Relaxed surfaces of Zr2ScBi (I-4)

Miller indices refer to the conventional cell with roughly a = 11.5 Å, c = 5.8 Å. A slab's termination, or an adsorbate's site, needn't be the most stable one. Unless it was free, the lattice is the bulk crystal's, which may come from another functional.

A (132) slab (20 Bi, 20 Sc and 40 Zr atoms, net moment 14.1 μB), relaxed in r2SCAN+rVV10 with the first 33 atoms held:
80
Lattice="8.6379 0 0 3.9195 19.6127 0 0 0 27.9072" pbc="T T F"
Bi 9.042 16.76 11.738
Zr 5.121 0.108 11.847
Sc 5.761 12.887 12.044
Sc 6.741 6.639 12.105
Zr 12.039 17.763 12.088
Bi 3.456 2.76 12.402
Zr 5.544 9.803 12.585
Zr 2.658 11.937 12.607
Zr 1.817 0.237 12.716
Zr 9.837 6.341 12.812
Bi 4.007 7.243 13.096
Sc 6.403 16.656 13.165
Zr 7.621 1.012 13.416
Sc 9.15 14.38 13.513
Bi 7.63 4.187 13.591
Zr 3.634 14.698 13.583
Bi 8.063 8.484 14.01
Zr 8.061 11.445 14.119
Sc 4.781 4.611 14.316
Zr 2.421 9.487 14.359
Sc 9.681 17.976 14.376
Bi 6.395 14.097 14.674
Zr 4.564 1.527 14.857
Zr 1.678 3.661 14.879
Zr 4.757 11.574 14.988
Zr 4.139 17.677 15.084
Sc 5.423 8.38 15.437
Bi 6.946 18.579 15.368
Zr 10.56 12.349 15.688
Sc 8.17 6.104 15.785
Zr 2.654 6.422 15.855
Bi 10.57 15.524 15.863
Bi 7.083 0.208 16.282
Sc 3.866 9.607 7.714
Zr 3.379 6.707 8.245
Zr 9.439 8.838 8.279
Bi 1.893 4.021 8.551
Sc 7.138 11.124 8.978
Zr 10.233 11.407 9.146
Bi 6.192 5.328 9.305
Zr 6.064 8.326 9.587
Sc 3.043 1.541 9.799
Zr 9.146 6.463 9.905
Sc 7.789 14.882 9.896
Bi 4.39 11.222 10.096
Zr 8.36 0.674 10.5
Zr 6.466 18.143 10.454
Zr 2.799 8.55 10.561
Bi 4.996 15.508 10.655
Sc 3.511 5.316 10.843
Zr 10.954 14.315 10.783
Sc 6.19 2.989 11.181
Zr 8.571 9.302 11.169
Zr 0.717 3.356 11.27
Bi 8.561 12.438 11.33
Zr 6.99 3.186 16.404
Zr 1.381 1.22 16.54
Sc 7.761 15.973 16.581
Sc 8.701 9.637 16.753
Zr 4.629 15.082 16.975
Zr 3.706 3.318 17.101
Bi 5.458 5.828 17.059
Zr 7.505 12.802 17.107
Zr 3.089 9.446 17.269
Sc 4.417 0.162 17.746
Zr 0.881 3.997 17.842
Bi 5.923 10.182 17.818
Sc 11.149 17.49 18.096
Bi 9.68 7.152 18.249
Zr 5.662 17.808 18.209
Zr 4.281 12.623 18.54
Zr 10.03 14.516 18.645
Bi 10.065 11.514 18.744
Sc 7.757 1.376 18.932
Zr 6.651 14.755 19.137
Zr 2.047 1.216 19.344
Bi 8.471 17.174 19.345
Sc 7.318 11.837 19.891
Zr 3.941 15.549 19.886
Bi 3.983 18.642 20.564
